Relaxed point defects in NaB13C2 (Imma)

Each is one defect in a periodic cell, named by the atoms that it adds and removes. Nearby atoms may have rearranged, and its site needn't be the most stable one. Unless it was free, the lattice is the bulk crystal's, which may come from another functional.

One interstitial B atom (B105C16Na8, charge -2, atomic moments summing to 0.8 μB), loosely relaxed in r2SCAN:
129
Lattice="-5.6602 0 -8.0704 -5.6602 0 8.0704 0 10.9167 0" pbc="T T T"
B -5.647 7.26 -7.958
B -5.646 9.113 -7.96
B -5.661 0.811 -6.632
B -5.662 4.649 -6.63
B -6.028 2.729 -5.267
B -7.573 6.221 -5.328
Na -5.586 8.188 -5.338
B -7.574 10.161 -5.331
C -5.619 1.302 -5.077
B -7.725 2.704 -5.103
C -5.626 4.157 -5.074
B -6.993 0.717 -4.468
B -4.248 0.79 -4.454
B -4.252 4.671 -4.453
B -6.993 4.751 -4.466
B -8.488 1.723 -3.917
B -2.807 1.806 -3.914
B -8.48 3.739 -3.929
B -2.811 3.654 -3.912
B -4.245 6.247 -3.629
B -7.066 6.285 -3.616
B -7.066 10.097 -3.62
B -4.245 10.131 -3.631
C -5.65 6.781 -2.983
C -5.652 9.599 -2.99
B -5.659 8.191 -2.872
B -7.563 0.711 -2.758
B -3.721 0.713 -2.752
Na -5.52 2.731 -2.839
B -3.723 4.748 -2.75
B -7.562 4.75 -2.758
B -8.498 6.252 -2.595
B -2.808 6.285 -2.625
B -8.497 10.128 -2.597
B -2.807 10.091 -2.627
B -9.112 8.188 -1.521
B -5.672 6.288 -1.42
B -5.672 10.087 -1.423
B -6.574 0.706 -1.294
B -4.753 0.709 -1.302
B -0.907 0.736 -1.278
B -10.416 0.762 -1.276
B -10.415 4.697 -1.275
B -0.908 4.723 -1.276
B -6.573 4.753 -1.293
B -4.752 4.751 -1.298
Na -8.451 2.731 -1.247
Na -2.863 2.731 -1.151
B -2.806 8.188 -1.181
C -8.539 6.806 -1.097
C -2.824 6.778 -1.059
C -8.536 9.571 -1.102
C -2.823 9.598 -1.063
B -9.869 6.203 -0.431
B -1.419 6.247 -0.416
B -7.143 6.312 -0.439
B -4.231 6.254 -0.421
B -7.142 10.065 -0.442
B -4.231 10.122 -0.425
B -1.418 10.127 -0.418
B -9.867 10.171 -0.434
B -5.667 1.805 -0.137
B -5.666 3.656 -0.135
B -5.668 7.285 0.11
B -5.667 9.091 0.109
B -9.891 0.805 0.42
B -7.104 0.756 0.396
B -4.225 0.78 0.39
B -1.442 0.77 0.423
B -9.892 4.655 0.422
B -7.104 4.704 0.398
B -4.223 4.68 0.395
B -1.443 4.689 0.426
C -2.855 1.296 1.019
C -2.853 4.164 1.029
Na -8.441 8.188 1.039
C -8.48 1.317 1.065
C -8.48 4.142 1.067
B -8.483 2.73 1.189
B -10.399 6.18 1.279
B -6.579 6.204 1.274
B -4.762 6.2 1.275
B -0.899 6.199 1.281
Na -2.862 8.187 1.26
B -10.398 10.195 1.276
B -6.577 10.173 1.272
B -4.76 10.179 1.271
B -0.898 10.178 1.279
B -5.665 0.799 1.392
B -2.616 2.728 1.374
B -5.665 4.662 1.395
B -2.837 0.755 2.549
B -8.471 0.8 2.623
B -8.473 4.659 2.625
B -2.836 4.714 2.552
B -9.381 6.192 2.745
B -9.381 10.185 2.743
B -7.561 10.173 2.749
B -5.658 2.731 2.845
B -7.562 6.202 2.751
B -3.754 6.22 2.752
B -3.753 10.16 2.75
C -5.655 1.316 2.953
C -5.654 4.146 2.956
Na -5.732 8.187 2.992
B -7.038 0.755 3.626
B -4.273 0.764 3.597
B -7.04 4.704 3.629
B -4.27 4.697 3.598
B -8.473 7.283 3.912
B -2.841 7.274 3.922
B -8.475 9.093 3.911
B -2.841 9.109 3.921
B -4.286 6.222 4.465
B -7 6.308 4.468
B -6.999 10.066 4.466
B -4.285 10.157 4.462
C -5.611 6.807 5.135
C -5.608 9.57 5.13
B -7.561 0.709 5.321
B -3.75 0.747 5.319
Na -5.741 2.731 5.319
B -7.563 4.749 5.323
B -3.748 4.713 5.319
B -5.04 8.189 5.559
B -5.647 6.239 6.635
B -5.646 10.135 6.632
B -5.674 1.822 7.974
B -5.674 3.637 7.976

One interstitial C atom (B104C17Na8, charge +2), loosely relaxed in r2SCAN:
129
Lattice="-5.6602 0 -8.0704 -5.6602 0 8.0704 0 10.9167 0" pbc="T T T"
B -5.667 7.19 -7.925
B -5.669 0.692 -6.702
B -6.591 6.14 -6.727
B -4.763 6.122 -6.735
B -5.684 4.587 -6.596
B -7.054 0.169 -5.538
B -3.753 6.149 -5.277
B -7.599 6.181 -5.263
Na -5.55 8.042 -5.292
C -5.58 1.315 -5.192
B -5.68 2.752 -5.232
C -5.709 4.136 -4.983
B -4.22 0.762 -4.498
B -7.071 1.238 -4.361
B -7.091 4.707 -4.374
B -4.282 4.665 -4.391
B -2.807 1.805 -3.95
B -8.549 1.996 -3.865
B -2.842 3.632 -3.886
B -8.546 3.738 -3.824
B -7.004 10.192 -3.764
B -4.237 10.116 -3.686
B -4.28 6.237 -3.572
B -7.077 6.273 -3.561
C -5.667 9.623 -3.099
C -5.667 6.793 -2.899
B -5.679 8.214 -2.876
B -3.72 0.705 -2.804
B -7.573 0.779 -2.78
Na -5.6 2.808 -2.718
B -3.757 4.725 -2.698
B -1.939 4.715 -2.703
B -9.434 4.773 -2.68
B -7.606 4.772 -2.682
B -8.452 10.141 -2.718
B -2.807 10.081 -2.681
B -8.519 6.31 -2.554
B -2.845 6.258 -2.573
B -5.651 10.085 -1.494
B -4.734 0.706 -1.356
B -5.675 6.251 -1.366
B -6.552 0.709 -1.338
Na -2.843 2.721 -1.302
Na -8.489 2.77 -1.251
B -10.43 4.694 -1.232
B -6.59 4.726 -1.235
B -4.76 4.72 -1.238
B -0.938 4.687 -1.233
B -8.485 8.139 -1.198
B -2.835 8.128 -1.198
C -8.448 9.57 -1.204
C -2.825 9.552 -1.15
C -2.841 6.733 -0.993
C -8.519 6.752 -0.95
B -1.438 10.045 -0.486
B -9.854 10.054 -0.499
B -7.075 10.098 -0.483
B -4.21 10.1 -0.496
B -9.906 6.18 -0.353
B -7.109 6.214 -0.353
B -4.243 6.208 -0.363
B -1.453 6.187 -0.358
B -5.659 1.794 -0.159
B -5.671 3.619 -0.093
B -11.269 8.986 0.038
B -5.668 7.24 0.148
B -5.643 9.066 0.075
B -1.456 0.718 0.337
B -4.224 0.762 0.335
B -9.871 0.693 0.361
B -7.091 0.746 0.356
B -9.903 4.613 0.47
B -7.109 4.641 0.465
B -4.244 4.648 0.468
B -1.461 4.626 0.476
C -2.82 1.318 0.92
C -8.504 1.269 0.991
C -8.499 4.097 1.126
B -8.505 2.68 1.175
B -2.831 2.717 1.159
C -2.862 4.13 1.166
Na -2.921 8.008 1.224
B -0.898 9.966 1.209
B -10.368 10.083 1.225
B -6.55 10.164 1.229
B -4.701 10.184 1.206
B -6.586 6.15 1.339
B -4.774 6.157 1.336
Na -8.446 8.096 1.276
B -5.645 0.784 1.354
B -5.676 4.612 1.467
B -8.464 0.791 2.562
B -2.812 1.136 2.606
C -1.853 9.672 2.622
B -3.642 10.22 2.635
B -8.506 4.622 2.667
B -2.858 4.672 2.691
Na -5.693 8.167 2.739
B -9.367 10.154 2.695
B -7.554 10.168 2.688
B -7.59 6.154 2.795
B -3.775 6.187 2.807
C -5.628 1.303 2.893
B -5.653 2.732 2.858
C -5.672 4.131 3.05
B -4.223 0.819 3.538
B -7.025 0.769 3.561
B -7.073 4.66 3.674
B -4.299 4.708 3.689
B -2.795 9.038 3.833
B -8.497 7.253 3.937
B -8.471 9.076 3.879
B -2.865 7.269 3.958
B -7.028 10.113 4.38
B -4.207 10.159 4.363
B -7.074 6.227 4.499
B -4.299 6.271 4.515
C -5.598 9.592 4.979
C -5.705 6.77 5.187
B -5.649 8.186 5.191
B -7.561 0.695 5.266
B -3.731 0.75 5.276
Na -5.689 2.761 5.324
B -5.637 10.032 6.579
B -6.554 0.657 6.724
B -4.748 0.668 6.735
B -5.684 6.214 6.707
B -5.675 1.737 7.925
B -5.682 3.581 7.993

One interstitial C atom (B104C17Na8, charge +4), loosely relaxed in r2SCAN:
129
Lattice="-5.6602 0 -8.0704 -5.6602 0 8.0704 0 10.9167 0" pbc="T T T"
B -5.63 9.076 -7.988
B -5.644 7.256 -7.944
B -6.571 6.173 -6.769
B -4.751 6.16 -6.773
B -5.667 0.858 -6.68
B -5.67 4.632 -6.638
B -7.589 6.181 -5.309
B -3.739 6.166 -5.31
Na -5.76 8.116 -5.3
B -7.569 10.196 -5.337
B -5.679 2.763 -5.204
B -3.822 10.239 -5.17
C -5.654 1.336 -5.125
C -5.668 4.159 -5.064
B -7.058 0.793 -4.478
B -4.323 0.88 -4.355
B -7.065 4.683 -4.43
B -4.275 4.677 -4.424
B -8.487 1.835 -3.941
B -8.493 3.653 -3.915
B -2.835 3.68 -3.88
B -2.83 1.888 -3.831
B -7.063 6.249 -3.609
B -4.277 6.245 -3.605
B -7.054 10.139 -3.648
B -4.303 10.172 -3.543
C -5.67 6.772 -2.955
C -5.669 9.601 -2.991
B -5.663 8.181 -2.861
B -7.575 0.738 -2.786
B -3.741 0.76 -2.696
Na -5.715 2.798 -2.747
B -7.59 4.741 -2.74
B -3.75 4.746 -2.723
B -1.926 4.753 -2.731
B -8.484 10.114 -2.657
B -8.495 6.28 -2.606
B -2.837 6.288 -2.597
B -2.828 10.106 -2.607
B -5.671 6.259 -1.404
B -5.651 10.098 -1.441
B -6.562 0.734 -1.335
B -4.755 0.736 -1.285
Na -8.476 2.787 -1.292
B -10.416 4.729 -1.281
B -6.577 4.724 -1.27
B -4.756 4.731 -1.272
B -0.911 4.746 -1.27
Na -2.841 2.802 -1.24
B -8.487 8.168 -1.194
B -2.83 8.169 -1.161
C -8.482 9.598 -1.11
C -2.817 9.593 -1.071
C -8.492 6.764 -1.036
C -2.84 6.767 -1.03
B -9.877 10.116 -0.53
B -7.083 10.125 -0.484
B -9.876 6.221 -0.398
B -7.107 6.216 -0.395
B -4.235 6.231 -0.395
B -1.439 6.245 -0.394
B -4.221 10.115 -0.43
B -1.418 10.122 -0.424
B -5.644 1.832 -0.134
B -5.654 3.638 -0.112
B -5.673 7.246 0.125
B -5.665 9.072 0.095
B -7.027 0.797 0.331
B -9.97 0.857 0.298
B -4.219 0.787 0.412
B -1.442 0.792 0.4
B -9.894 4.633 0.427
B -7.096 4.629 0.428
B -4.227 4.664 0.427
B -1.446 4.677 0.428
C -8.491 1.153 1.004
C -2.83 1.318 1.023
C -8.502 4.023 1.083
C -2.835 4.144 1.077
B -2.834 2.734 1.176
Na -8.462 8.031 1.241
B -6.537 10.205 1.199
B -10.378 10.258 1.184
B -8.533 2.612 1.285
B -6.581 6.154 1.3
B -4.762 6.168 1.298
Na -2.846 8.132 1.289
B -4.729 10.18 1.276
B -0.917 10.198 1.282
B -5.667 0.821 1.41
B -5.664 4.623 1.435
C -8.755 10.703 1.613
B -2.826 0.818 2.589
B -8.494 4.622 2.645
B -2.834 4.648 2.628
B -8.503 0.966 2.744
Na -5.583 8.122 2.748
B -7.574 10.192 2.727
B -3.728 10.189 2.724
B -7.582 6.164 2.756
B -3.742 6.18 2.762
C -5.661 1.326 2.946
B -5.644 2.751 2.862
C -5.66 4.15 3.008
B -7.026 0.833 3.635
B -4.259 0.79 3.589
B -7.051 4.678 3.645
B -4.266 4.681 3.637
B -8.502 7.258 3.915
B -2.834 7.277 3.922
B -8.495 9.094 3.94
B -2.825 9.099 3.896
B -4.257 10.138 4.413
B -4.266 6.249 4.46
B -7.055 6.253 4.462
B -7.05 10.152 4.456
C -5.667 9.605 5.044
C -5.66 6.776 5.113
B -5.665 8.185 5.187
B -7.572 0.75 5.327
B -3.733 0.737 5.279
Na -5.626 2.794 5.301
B -3.739 4.74 5.332
B -5.679 10.102 6.599
B -4.751 0.744 6.708
B -5.659 6.274 6.666
B -6.568 0.734 6.766
B -5.707 1.859 7.918
B -5.682 3.653 7.953

One interstitial C atom (B104C17Na8, charge -2), loosely relaxed in r2SCAN:
129
Lattice="-5.6602 0 -8.0704 -5.6602 0 8.0704 0 10.9167 0" pbc="T T T"
B -5.641 7.268 -7.948
B -5.642 9.106 -7.948
B -6.551 6.166 -6.763
B -6.553 10.208 -6.762
B -5.64 0.812 -6.658
B -5.639 4.646 -6.659
B -7.55 6.053 -5.285
Na -5.522 8.188 -5.257
B -7.55 10.319 -5.283
B -5.569 2.728 -5.241
C -5.607 1.332 -5.12
C -5.606 4.125 -5.121
B -4.251 0.754 -4.45
B -7.047 0.942 -4.461
B -7.047 4.513 -4.462
B -4.252 4.703 -4.45
B -8.514 1.885 -3.959
B -8.515 3.57 -3.959
B -8.393 6.893 -4.006
B -8.392 9.479 -4.005
B -2.821 1.798 -3.918
B -2.821 3.659 -3.917
B -6.995 5.958 -3.585
B -4.299 6.293 -3.613
B -4.299 10.081 -3.614
B -6.994 10.414 -3.584
C -7.971 8.185 -3.324
C -5.732 6.763 -3.015
B -6.354 8.187 -3.025
C -5.73 9.61 -3.015
B -3.738 0.701 -2.755
Na -5.584 2.728 -2.757
B -3.737 4.756 -2.755
B -7.563 0.93 -2.742
B -7.564 4.526 -2.743
B -2.827 6.29 -2.624
B -2.827 10.084 -2.624
B -8.475 5.973 -2.544
B -8.475 10.399 -2.542
B -8.358 8.187 -1.767
B -5.672 6.28 -1.461
B -5.672 10.093 -1.46
B -4.744 0.717 -1.292
B -0.906 0.723 -1.281
B -10.415 0.767 -1.28
B -6.55 0.777 -1.276
Na -2.828 2.729 -1.3
B -10.414 4.691 -1.28
B -6.549 4.679 -1.276
B -4.744 4.74 -1.292
B -0.905 4.735 -1.281
Na -8.49 2.73 -1.209
C -8.481 6.756 -1.147
C -2.818 6.774 -1.054
B -2.832 8.186 -1.148
C -8.482 9.617 -1.146
C -2.818 9.599 -1.054
B -7.111 6.241 -0.451
B -4.231 6.249 -0.426
B -1.421 6.242 -0.404
B -9.841 6.252 -0.44
B -9.842 10.122 -0.44
B -7.11 10.131 -0.45
B -4.231 10.123 -0.425
B -1.423 10.132 -0.403
B -5.634 1.813 -0.105
B -5.634 3.643 -0.104
B -5.659 7.269 0.1
B -5.659 9.103 0.101
B -9.874 0.782 0.405
B -7.081 0.783 0.408
B -4.216 0.772 0.405
B -1.425 0.781 0.416
B -9.873 4.676 0.405
B -7.081 4.674 0.407
B -4.215 4.685 0.405
B -1.424 4.676 0.415
Na -8.484 8.187 0.944
C -2.825 1.321 1.033
C -2.824 4.136 1.031
C -8.479 1.318 1.068
B -2.827 2.729 1.133
C -8.478 4.14 1.068
B -8.479 2.729 1.192
B -10.385 6.183 1.272
B -6.568 6.186 1.268
B -4.737 6.181 1.288
B -10.386 10.191 1.272
B -6.567 10.187 1.268
B -4.736 10.193 1.288
B -5.653 0.802 1.412
B -5.653 4.654 1.412
Na -2.763 8.188 1.397
B -8.48 0.795 2.62
B -2.825 0.877 2.608
B -2.825 4.578 2.607
B -8.48 4.662 2.62
B -9.385 6.198 2.745
B -7.57 6.197 2.737
Na -5.681 8.186 2.74
B -9.386 10.175 2.744
B -7.57 10.176 2.737
B -5.692 2.728 2.842
B -3.711 6.126 2.782
B -3.711 10.245 2.784
C -5.676 1.322 2.957
C -5.677 4.134 2.957
B -7.048 0.766 3.616
B -4.269 0.855 3.616
B -4.269 4.6 3.616
B -7.048 4.69 3.616
B -8.482 7.284 3.912
B -8.482 9.089 3.912
B -7.034 6.258 4.445
B -7.035 10.115 4.446
B -4.238 6.092 4.484
B -4.238 10.28 4.486
C -5.604 6.762 5.097
C -5.605 9.611 5.097
B -5.557 8.186 5.196
B -7.573 0.707 5.318
B -3.76 0.888 5.328
Na -5.706 2.729 5.311
B -3.761 4.568 5.327
B -7.573 4.749 5.319
B -5.638 6.261 6.66
B -5.639 10.113 6.66
B -5.664 1.815 7.962
B -5.663 3.642 7.962

One interstitial C atom (B104C17Na8, charge -4), loosely relaxed in r2SCAN:
129
Lattice="-5.6602 0 -8.0704 -5.6602 0 8.0704 0 10.9167 0" pbc="T T T"
B -5.653 7.268 -7.962
B -5.651 9.11 -7.962
B -5.675 0.819 -6.635
B -5.676 4.646 -6.63
B -7.558 6.282 -5.33
B -7.557 10.095 -5.334
C -5.657 1.309 -5.068
B -6.182 2.73 -5.13
C -5.659 4.152 -5.066
Na -5.604 8.188 -5.119
C -7.785 2.728 -5.015
B -6.95 0.604 -4.463
B -4.256 0.818 -4.467
B -4.258 4.642 -4.461
B -6.953 4.858 -4.459
B -8.424 1.602 -4.001
B -8.421 3.855 -4
B -2.8 1.821 -3.932
B -2.799 3.642 -3.928
B -4.259 6.21 -3.614
B -7.009 6.4 -3.588
B -7.006 9.976 -3.593
B -4.255 10.17 -3.62
C -5.592 9.556 -2.954
C -5.597 6.823 -2.942
B -7.54 0.671 -2.78
B -3.716 0.748 -2.762
Na -5.48 2.729 -2.803
B -3.717 4.712 -2.757
B -7.541 4.787 -2.777
B -8.482 6.274 -2.599
B -2.819 6.255 -2.608
B -8.481 10.101 -2.603
B -2.814 10.125 -2.614
B -4.995 8.189 -2.514
B -9.11 8.187 -1.513
B -3.424 8.191 -1.53
B -5.66 6.264 -1.439
B -5.659 10.11 -1.444
B -6.568 0.712 -1.299
B -4.75 0.738 -1.297
B -0.92 0.724 -1.278
Na -8.441 2.728 -1.279
B -6.569 4.746 -1.296
B -4.751 4.719 -1.291
B -0.922 4.737 -1.273
C -8.541 6.807 -1.092
C -2.872 6.807 -1.097
C -8.54 9.572 -1.097
C -2.865 9.571 -1.105
Na -2.831 2.73 -1.049
B -9.878 6.207 -0.431
B -4.216 6.217 -0.44
B -7.138 6.309 -0.442
B -1.473 6.308 -0.437
B -7.137 10.064 -0.447
B -1.469 10.07 -0.442
B -9.875 10.172 -0.434
B -4.214 10.156 -0.446
B -5.673 1.811 -0.127
B -5.674 3.646 -0.126
B -5.67 7.272 0.107
B -5.671 9.101 0.102
B -9.901 0.805 0.417
B -7.103 0.756 0.39
B -4.217 0.794 0.396
B -1.459 0.762 0.415
B -9.902 4.659 0.422
B -7.106 4.701 0.393
B -4.219 4.661 0.4
B -1.461 4.7 0.42
Na -2.789 8.189 1.004
C -8.484 1.319 1.052
C -2.854 1.301 1.068
C -8.488 4.142 1.059
C -2.853 4.156 1.072
Na -8.47 8.188 1.059
B -8.491 2.73 1.175
B -10.411 6.185 1.281
B -6.58 6.196 1.272
B -4.762 6.203 1.263
B -0.905 6.218 1.267
B -10.409 10.196 1.278
B -6.578 10.178 1.267
B -4.762 10.17 1.256
B -0.903 10.161 1.263
B -5.661 0.798 1.387
B -5.663 4.658 1.391
B -2.685 2.728 1.575
B -2.832 0.649 2.519
B -2.832 4.807 2.526
B -8.472 0.813 2.616
B -8.475 4.649 2.621
B -7.567 6.192 2.747
B -3.759 6.279 2.748
B -3.756 10.094 2.744
B -9.385 10.199 2.745
B -7.563 10.186 2.743
B -5.631 2.73 2.846
B -9.389 6.178 2.75
C -5.632 1.312 2.949
C -5.636 4.146 2.956
Na -5.74 8.188 2.977
B -4.253 0.722 3.578
B -7.033 0.764 3.62
B -7.035 4.7 3.626
B -4.255 4.737 3.583
B -8.477 7.267 3.906
B -2.84 7.293 3.926
B -8.472 9.114 3.903
B -2.841 9.084 3.924
B -4.282 6.242 4.462
B -7.01 6.307 4.467
B -7.006 10.075 4.463
B -4.28 10.135 4.458
C -5.615 6.807 5.131
C -5.612 9.571 5.126
B -7.563 0.726 5.313
B -3.729 0.727 5.298
Na -5.762 2.735 5.321
B -7.565 4.737 5.318
B -3.73 4.734 5.303
B -5.054 8.189 5.556
B -5.664 6.249 6.637
B -5.661 10.127 6.634
B -4.763 0.754 6.788
B -4.764 4.706 6.792
B -5.685 1.819 7.969
B -5.684 3.644 7.972

One interstitial C atom (B104C17Na8, charge +1, atomic moments summing to 0.6 μB), loosely relaxed in r2SCAN:
129
Lattice="-5.6602 0 -8.0704 -5.6602 0 8.0704 0 10.9167 0" pbc="T T T"
B -5.676 7.192 -7.923
B -5.673 0.678 -6.715
B -6.599 6.137 -6.718
B -4.775 6.126 -6.728
B -5.691 4.586 -6.581
B -7.073 0.164 -5.47
B -3.763 6.153 -5.27
Na -5.6 8.068 -5.311
C -5.547 1.308 -5.219
B -5.705 2.729 -5.193
B -7.606 6.185 -5.25
C -5.722 4.132 -4.979
B -4.207 0.762 -4.512
B -7.096 4.709 -4.363
B -4.294 4.661 -4.387
B -7.014 1.235 -4.33
B -2.801 1.804 -3.954
B -8.555 1.999 -3.865
B -2.845 3.631 -3.884
B -8.552 3.739 -3.815
B -6.998 10.238 -3.788
B -4.23 10.118 -3.698
B -4.288 6.239 -3.565
B -7.083 6.274 -3.549
C -5.666 9.636 -3.123
C -5.673 6.803 -2.887
B -5.688 8.229 -2.883
B -3.714 0.704 -2.813
B -7.58 0.815 -2.752
Na -5.611 2.807 -2.698
B -3.763 4.722 -2.692
B -1.944 4.713 -2.697
B -9.438 4.773 -2.67
B -7.612 4.771 -2.673
B -8.429 10.14 -2.743
B -2.801 10.081 -2.692
B -2.852 6.256 -2.568
B -8.524 6.307 -2.542
B -5.653 10.087 -1.507
B -4.734 0.702 -1.363
B -5.679 6.251 -1.358
B -6.555 0.719 -1.329
Na -2.834 2.715 -1.26
Na -8.503 2.771 -1.248
B -10.439 4.696 -1.223
B -6.594 4.726 -1.225
B -4.764 4.719 -1.227
B -0.945 4.684 -1.223
B -8.483 8.143 -1.2
B -2.835 8.126 -1.202
C -2.821 9.549 -1.166
C -8.44 9.572 -1.215
C -2.848 6.732 -0.986
C -8.526 6.755 -0.941
B -1.425 10.041 -0.511
B -9.849 10.055 -0.509
B -7.073 10.102 -0.49
B -4.21 10.094 -0.51
B -4.247 6.203 -0.353
B -9.914 6.183 -0.345
B -7.114 6.214 -0.345
B -1.462 6.181 -0.348
B -5.652 1.788 -0.154
B -5.673 3.618 -0.084
B -11.276 8.988 0.03
B -5.643 9.066 0.066
B -5.671 7.239 0.153
B -4.213 0.749 0.327
B -1.446 0.704 0.308
B -9.871 0.692 0.356
B -7.081 0.745 0.358
B -9.912 4.614 0.479
B -7.115 4.641 0.474
B -4.241 4.64 0.483
B -1.473 4.616 0.491
C -2.801 1.311 0.86
C -8.497 1.268 0.982
C -8.506 4.096 1.135
B -8.508 2.677 1.178
B -2.827 2.679 1.224
C -2.87 4.116 1.192
Na -2.934 7.997 1.217
B -0.918 9.985 1.191
B -10.376 10.085 1.214
B -6.543 10.162 1.22
B -4.698 10.174 1.196
B -6.59 6.152 1.347
B -4.779 6.155 1.346
Na -8.461 8.102 1.275
B -5.632 0.777 1.353
B -5.681 4.611 1.476
C -1.928 9.661 2.54
B -8.454 0.79 2.553
B -2.763 1.201 2.583
B -3.604 10.188 2.599
B -8.514 4.625 2.673
B -2.864 4.679 2.698
Na -5.668 8.184 2.739
B -9.362 10.153 2.684
B -7.547 10.167 2.678
B -7.596 6.157 2.803
B -3.778 6.192 2.822
C -5.614 1.302 2.885
B -5.643 2.729 2.86
C -5.677 4.13 3.059
B -4.191 0.825 3.529
B -7.013 0.77 3.552
B -7.078 4.661 3.68
B -4.302 4.711 3.699
B -8.502 7.254 3.942
B -2.787 9.039 3.854
B -8.466 9.078 3.871
B -2.865 7.275 3.979
B -4.191 10.16 4.316
B -7.019 10.113 4.369
B -7.079 6.228 4.506
B -4.304 6.273 4.527
C -5.584 9.594 4.954
C -5.713 6.775 5.199
B -5.645 8.194 5.189
B -7.552 0.694 5.255
B -3.715 0.755 5.267
Na -5.673 2.74 5.32
B -5.624 10.029 6.558
B -6.541 0.652 6.707
B -4.737 0.666 6.721
B -5.693 6.214 6.716
B -5.671 1.729 7.917
B -5.686 3.577 7.997

One interstitial C atom (B104C17Na8, charge +3, atomic moments summing to 0.7 μB), relaxed in r2SCAN:
129
Lattice="-5.6602 0 -8.0704 -5.6602 0 8.0704 0 10.9167 0" pbc="T T T"
B -5.635 9.078 -7.99
B -5.644 7.253 -7.943
B -5.676 0.852 -6.679
B -5.668 4.636 -6.641
B -7.584 6.182 -5.312
B -3.746 6.167 -5.312
Na -5.751 8.11 -5.302
B -7.571 10.198 -5.334
B -5.682 2.766 -5.204
B -3.817 10.239 -5.18
C -5.659 1.339 -5.126
C -5.668 4.161 -5.065
B -7.058 0.795 -4.47
B -4.32 0.87 -4.367
B -7.067 4.687 -4.433
B -4.273 4.68 -4.425
B -8.488 1.834 -3.936
B -8.492 3.656 -3.911
B -2.833 3.678 -3.88
B -2.835 1.883 -3.841
B -7.063 6.248 -3.609
B -4.273 6.245 -3.605
B -7.057 10.141 -3.642
B -4.302 10.169 -3.553
C -5.669 6.774 -2.954
C -5.668 9.603 -2.988
B -5.662 8.182 -2.86
B -7.578 0.738 -2.775
B -3.75 0.762 -2.709
Na -5.709 2.795 -2.747
B -7.585 4.742 -2.738
B -3.751 4.746 -2.724
B -1.919 4.748 -2.727
B -8.489 10.115 -2.65
B -8.493 6.279 -2.607
B -2.836 6.281 -2.6
B -2.829 10.109 -2.613
B -5.67 6.259 -1.4
B -5.649 10.101 -1.436
B -6.555 0.733 -1.329
B -4.745 0.736 -1.283
Na -8.475 2.785 -1.287
B -10.409 4.729 -1.279
B -6.581 4.725 -1.273
B -4.753 4.733 -1.273
B -0.918 4.743 -1.274
Na -2.839 2.797 -1.243
B -8.488 8.173 -1.188
B -2.829 8.17 -1.164
C -8.482 9.603 -1.102
C -2.818 9.594 -1.079
C -8.491 6.769 -1.037
C -2.837 6.768 -1.032
B -9.89 10.118 -0.528
B -7.078 10.125 -0.468
B -9.878 6.219 -0.399
B -7.106 6.216 -0.394
B -4.234 6.23 -0.396
B -1.434 6.242 -0.397
B -4.215 10.125 -0.428
B -1.423 10.125 -0.428
B -5.641 1.83 -0.131
B -5.654 3.638 -0.112
B -5.671 7.248 0.129
B -5.656 9.077 0.102
B -9.975 0.848 0.3
B -7.021 0.793 0.343
B -4.212 0.785 0.406
B -1.445 0.794 0.396
B -9.896 4.637 0.426
B -7.095 4.631 0.432
B -4.228 4.668 0.427
B -1.443 4.679 0.428
C -8.49 1.153 0.999
C -2.826 1.319 1.035
C -8.502 4.022 1.084
C -2.833 4.144 1.078
B -2.831 2.735 1.178
Na -8.455 8.047 1.246
B -6.518 10.198 1.226
B -10.405 10.258 1.177
B -8.54 2.611 1.284
B -10.402 6.161 1.298
B -6.583 6.154 1.303
B -4.756 6.168 1.3
B -0.913 6.175 1.301
Na -2.846 8.137 1.287
B -4.719 10.185 1.272
B -0.921 10.201 1.281
B -5.649 0.817 1.409
B -5.661 4.627 1.433
C -8.768 10.69 1.588
B -2.825 0.821 2.595
B -8.495 4.625 2.646
B -2.835 4.652 2.63
B -8.506 0.948 2.734
Na -5.59 8.129 2.743
B -7.559 10.182 2.714
B -3.727 10.193 2.727
B -7.581 6.165 2.757
B -3.747 6.181 2.761
C -5.661 1.325 2.948
B -5.646 2.749 2.864
C -5.66 4.148 3.006
B -7.031 0.824 3.626
B -4.258 0.791 3.594
B -7.054 4.679 3.644
B -4.264 4.683 3.639
B -8.5 7.259 3.917
B -2.833 7.276 3.92
B -8.495 9.09 3.932
B -2.828 9.102 3.901
B -4.261 10.139 4.415
B -7.058 6.248 4.462
B -4.265 6.248 4.461
B -7.059 10.156 4.451
C -5.674 9.605 5.04
C -5.661 6.776 5.113
B -5.669 8.184 5.186
B -7.582 0.749 5.323
B -3.737 0.737 5.283
Na -5.632 2.795 5.305
B -3.743 4.741 5.334
B -5.68 10.105 6.596
B -4.758 0.74 6.71
B -5.657 6.267 6.667
B -6.574 0.736 6.761
B -5.707 1.855 7.917
B -5.682 3.655 7.949
